Relaxed crystal structures

Na2Mn2Cl3F3 (R32), relaxed in r2SCAN:
{"group": "R32", "cell": {"a": 6.199, "c": 16.055}, "sites": [["Na", "6c", 0, 0, 0.1372], ["Mn", "6c", 0, 0, 0.4095], ["Cl", "9d", 0.319, 0, 0], ["F", "9e", 0.7415, 0, 0.5]]}

MnClF (Pmn21), relaxed in r2SCAN:
{"group": "Pmn2_1", "cell": {"a": 3.535, "b": 5.259, "c": 5.395}, "sites": [["Mn", "2a", 0, 0.1903, 0], ["F", "2a", 0, 0.9165, 0.3017], ["Cl", "2a", 0, 0.6185, 0.7779]]}

MnCrF4 (I41md), relaxed in r2SCAN:
{"group": "I4_1md", "cell": {"a": 7.085, "c": 6.315}, "sites": [["Cr", "4a", 0, 0, 0], ["Mn", "4a", 0, 0, 0.4971], ["F", "8b", 0, 0.319, 1.0099], ["F", "8b", 0, 0.3058, 0.4881]]}

ZnMnF4 (I41md), relaxed in r2SCAN:
{"group": "I4_1md", "cell": {"a": 6.767, "c": 6.43}, "sites": [["Zn", "4a", 0, 0, 0], ["Mn", "4a", 0, 0, 0.4992], ["F", "8b", 0, 0.3026, 1.0091], ["F", "8b", 0, 0.3055, 0.4909]]}

CuMnF4 (Cc), relaxed in r2SCAN:
{"group": "Cc", "cell": {"a": 6.535, "b": 9.433, "c": 5.87, "beta": 126.81}, "sites": [["Cu", "4a", 0.994, 0.8685, 0.988], ["Mn", "4a", 0.4898, 0.8794, -0.0114], ["F", "4a", 0.1579, 0.0138, 0.2721], ["F", "4a", 0.8433, 0.7248, 0.6885], ["F", "4a", 0.6557, 0.0327, 0.2928], ["F", "4a", 0.3255, 0.7267, 0.692]]}

NiMnF4 (I41md), relaxed in r2SCAN:
{"group": "I4_1md", "cell": {"a": 6.728, "c": 6.349}, "sites": [["Ni", "4a", 0, 0, 0], ["Mn", "4a", 0, 0, 0.4995], ["F", "8b", 0, 0.3009, 0.0093], ["F", "8b", 0, 0.305, 0.4868]]}

MgMnF4 (I41md), relaxed in r2SCAN:
{"group": "I4_1md", "cell": {"a": 6.705, "c": 6.368}, "sites": [["Mg", "4a", 0, 0, 0], ["Mn", "4a", 0, 0, 0.5008], ["F", "8b", 0, 0.3013, 0.0142], ["F", "8b", 0, 0.3066, 0.4867]]}

LiMn2F6 (P42nm), relaxed in r2SCAN:
{"group": "P4_2nm", "cell": {"a": 4.786, "c": 9.157}, "sites": [["Li", "2a", 0, 0, 0], ["Mn", "2a", 0, 0, 0.3366], ["Mn", "2a", 0, 0, 0.6774], ["F", "4c", 0.3136, 0.3136, 0.9967], ["F", "4c", 0.3047, 0.3047, 0.3418], ["F", "4c", 0.3086, 0.3086, 0.6833]]}

MnSnF4 (I41md), relaxed in PBE+U:
{"group": "I4_1md", "cell": {"a": 7.429, "c": 7.228}, "sites": [["Mn", "4a", 0, 0, 0], ["Sn", "4a", 0, 0, 0.4994], ["F", "8b", 0, 0.1825, 0.7637], ["F", "8b", 0, 0.2017, 0.2151]]}

MnSnF4 (I41md), relaxed in r2SCAN:
{"group": "I4_1md", "cell": {"a": 7.267, "c": 7.179}, "sites": [["Mn", "4a", 0, 0, 0], ["Sn", "4a", 0, 0, 0.5029], ["F", "8b", 0, 0.1798, 0.7603], ["F", "8b", 0, 0.2065, 0.2046]]}
